Relaxed point defects in LaBaOF2H (R-3m)

Each is one defect in a periodic cell, named by the atoms that it adds and removes. Nearby atoms may have rearranged, and its site needn't be the most stable one. Unless it was free, the lattice is the bulk crystal's, which may come from another functional.

K in place of one Ba atom (Ba13F28H14KLa14O14, charge -1), relaxed in r2SCAN+rVV10:
84
Lattice="-10.425 3.6113 0 -2.085 10.834 0 -2.085 -1.2038 -13.8743" pbc="T T T"
O -4.187 0.007 -12.983
O -10.411 3.619 -12.982
O -6.254 3.613 -12.985
O -12.507 7.223 -12.977
O -8.34 7.221 -12.979
O -4.167 7.204 -12.983
O -10.421 10.828 -12.978
La -6.261 1.208 -12.414
La -12.512 4.797 -12.393
La -8.341 4.821 -12.414
La -4.168 4.813 -12.412
La -10.425 8.425 -12.406
La -6.239 8.439 -12.394
La -12.527 12.047 -12.392
H -4.17 9.629 -11.594
H -8.335 2.421 -11.487
H -4.185 2.404 -11.487
H -10.414 6.021 -11.484
H -6.245 6.008 -11.486
H -12.513 9.62 -11.485
H -8.347 9.637 -11.483
F -6.273 1.206 -9.856
F -2.09 1.232 -9.896
F -8.331 4.829 -9.855
F -4.162 4.799 -9.854
F -6.275 8.411 -9.895
F -12.487 12.029 -9.895
F -10.426 8.427 -9.843
Ba -8.383 2.413 -8.814
Ba -4.155 2.366 -8.813
Ba -10.454 5.985 -8.815
Ba -6.227 6.051 -8.814
Ba -8.296 9.622 -8.814
K -4.169 9.632 -8.788
Ba -12.523 9.672 -8.813
F -10.383 3.638 -7.757
F -6.254 3.609 -7.812
F -2.092 3.626 -7.798
F -8.349 7.206 -7.798
F -4.165 7.174 -7.757
F -10.404 10.831 -7.797
F -6.3 10.854 -7.755
F -8.33 2.398 -6.065
F -4.169 2.424 -6.065
F -10.437 6.037 -6.062
F -6.271 6.014 -6.064
F -12.492 9.633 -6.062
F -8.35 9.613 -6.062
F -4.174 9.633 -5.989
Ba -10.436 3.606 -5.097
Ba -6.256 3.61 -5.075
Ba -2.09 3.618 -5.067
Ba -8.344 7.216 -5.064
Ba -4.17 7.235 -5.097
Ba -10.418 10.834 -5.066
Ba -6.248 10.83 -5.094
F -2.086 1.215 -4.026
F -8.341 4.809 -4.028
F -4.174 4.819 -4.029
F -10.424 8.425 -4.02
F -6.263 8.421 -4.023
F -12.499 12.032 -4.026
F -8.335 12.039 -4.025
H -10.427 3.612 -2.4
H -6.258 3.612 -2.405
H -2.085 3.613 -2.4
H -8.342 7.221 -2.398
H -4.167 7.228 -2.397
H -10.421 10.833 -2.397
H -6.254 10.834 -2.394
La -2.087 1.203 -1.459
La -8.336 4.814 -1.456
La -4.169 4.816 -1.461
La -6.247 8.431 -1.454
La -2.084 8.422 -1.459
La -8.345 12.04 -1.452
La -10.421 8.416 -1.448
O -4.18 2.413 -0.904
O -10.426 6.011 -0.898
O -6.25 6.025 -0.903
O -2.084 6.011 -0.901
O -8.342 9.632 -0.895
O -4.163 9.636 -0.899
O -10.433 13.248 -0.898

K in place of one Ba atom (Ba13F28H14KLa14O14, charge +1), loosely relaxed in r2SCAN+rVV10:
84
Lattice="-10.425 3.6113 0 -2.085 10.834 0 -2.085 -1.2038 -13.8743" pbc="T T T"
O -6.277 3.603 -12.966
O -12.526 7.245 -12.983
O -8.364 7.213 -13.016
O -4.169 7.318 -12.986
O -10.37 10.82 -12.997
O -4.087 -0.053 -12.949
O -10.512 3.546 -12.946
La -6.346 8.365 -12.553
La -12.409 11.974 -12.545
La -6.213 1.212 -12.428
La -8.367 4.806 -12.423
La -12.51 4.925 -12.447
La -4.192 4.853 -12.427
La -10.442 8.417 -12.431
H -4.168 2.437 -11.531
H -10.423 6.04 -11.525
H -6.306 6.047 -11.512
H -12.477 9.666 -11.504
H -8.421 2.337 -11.425
H -8.244 9.554 -11.425
H -4.147 8.336 -10.221
F -5.287 8.394 -10.183
F -13.425 12.024 -10.164
F -2.078 1.103 -9.936
F -6.275 1.228 -9.876
F -4.176 4.824 -9.885
F -8.321 4.856 -9.874
F -10.455 8.469 -9.859
Ba -4.137 2.378 -8.839
Ba -8.346 2.474 -8.792
Ba -10.458 6.015 -8.841
Ba -6.207 6.076 -8.817
Ba -12.567 9.689 -8.816
Ba -8.36 9.671 -8.792
K -4.16 9.862 -8.333
F -6.243 3.647 -7.868
F -2.094 3.665 -7.851
F -8.318 7.256 -7.889
F -10.458 10.882 -7.885
F -4.174 7.282 -7.757
F -6.374 10.866 -7.759
F -10.309 3.682 -7.734
F -8.311 2.418 -6.086
F -4.165 2.435 -6.108
F -6.272 6.034 -6.111
F -10.437 6.057 -6.11
F -12.507 9.649 -6.107
F -8.384 9.642 -6.093
F -4.162 9.676 -5.829
Ba -6.24 3.636 -5.092
Ba -2.089 3.63 -5.094
Ba -10.393 3.651 -5.053
Ba -8.352 7.235 -5.107
Ba -4.176 7.233 -5.075
Ba -10.444 10.854 -5.085
Ba -6.282 10.864 -5.066
F -2.08 1.239 -4.014
F -8.308 4.843 -4.011
F -4.163 4.819 -4.018
F -10.43 8.445 -4.038
F -6.285 8.43 -4.04
F -12.505 12.055 -4.022
F -8.363 12.066 -4.029
H -10.415 3.628 -2.365
H -6.227 3.61 -2.4
H -2.089 3.636 -2.402
H -8.361 7.226 -2.426
H -4.189 7.209 -2.389
H -10.428 10.837 -2.418
H -6.259 10.841 -2.401
La -2.063 1.221 -1.487
La -8.349 4.829 -1.475
La -4.181 4.811 -1.472
La -6.298 8.394 -1.524
La -2.087 8.417 -1.503
La -10.425 8.457 -1.504
La -8.301 12.028 -1.511
O -4.202 9.616 -0.963
O -10.394 13.225 -0.952
O -4.129 2.399 -0.891
O -6.294 6.003 -0.885
O -2.101 6.042 -0.885
O -10.425 6.068 -0.921
O -8.343 9.638 -0.916

K in place of one Ba atom (Ba13F28H14KLa14O14, atomic moments summing to 0.6 μB), relaxed in r2SCAN+rVV10:
84
Lattice="-10.425 3.6113 0 -2.085 10.834 0 -2.085 -1.2038 -13.8743" pbc="T T T"
O -6.255 3.612 -12.977
O -12.519 7.243 -12.979
O -8.352 7.204 -12.98
O -10.401 10.829 -12.981
O -4.1 -0.038 -12.927
O -10.492 3.566 -12.925
O -4.169 7.3 -12.926
La -6.238 1.212 -12.403
La -8.347 4.794 -12.404
La -4.186 4.831 -12.403
La -12.512 4.923 -12.422
La -10.427 8.425 -12.411
La -6.348 8.372 -12.424
La -12.42 11.982 -12.421
H -4.175 9.637 -11.661
H -8.313 2.395 -11.51
H -4.175 2.437 -11.51
H -10.426 6.033 -11.509
H -6.28 6 -11.509
H -12.496 9.623 -11.506
H -8.352 9.622 -11.507
F -6.269 1.202 -9.87
F -2.095 1.155 -9.932
F -8.337 4.827 -9.872
F -4.163 4.807 -9.87
F -10.425 8.427 -9.863
F -6.206 8.445 -9.931
F -12.553 12.072 -9.932
Ba -8.385 2.412 -8.808
Ba -4.152 2.368 -8.807
Ba -10.467 5.982 -8.811
Ba -6.228 6.056 -8.805
Ba -8.287 9.612 -8.809
Ba -12.52 9.683 -8.81
K -4.168 9.63 -8.682
F -10.388 3.635 -7.753
F -6.256 3.611 -7.822
F -2.096 3.635 -7.809
F -8.357 7.197 -7.81
F -4.164 7.178 -7.754
F -10.395 10.831 -7.81
F -6.291 10.851 -7.758
F -8.328 2.401 -6.068
F -4.17 2.425 -6.068
F -10.443 6.035 -6.067
F -6.27 6.017 -6.066
F -12.488 9.634 -6.064
F -8.348 9.611 -6.064
F -4.168 9.63 -5.982
Ba -10.43 3.61 -5.091
Ba -6.256 3.615 -5.078
Ba -2.093 3.619 -5.067
Ba -8.35 7.21 -5.072
Ba -4.165 7.228 -5.086
Ba -10.415 10.837 -5.071
Ba -6.246 10.831 -5.091
F -2.08 1.216 -3.998
F -8.341 4.806 -3.999
F -4.175 4.815 -4.01
F -10.426 8.429 -4.015
F -6.267 8.415 -4.015
F -12.495 12.037 -3.995
F -8.331 12.042 -4.018
H -10.426 3.612 -2.367
H -6.24 3.604 -2.387
H -2.089 3.632 -2.386
H -8.348 7.221 -2.396
H -4.182 7.215 -2.379
H -10.418 10.836 -2.396
H -6.252 10.829 -2.392
La -2.073 1.197 -1.456
La -8.35 4.806 -1.45
La -4.169 4.818 -1.46
La -10.43 8.447 -1.48
La -6.269 8.411 -1.485
La -2.085 8.44 -1.454
La -8.315 12.03 -1.482
O -4.139 2.393 -0.881
O -10.426 6.041 -0.901
O -6.286 5.998 -0.883
O -2.088 6.054 -0.881
O -8.342 9.628 -0.903
O -4.188 9.623 -0.903
O -10.408 13.231 -0.903
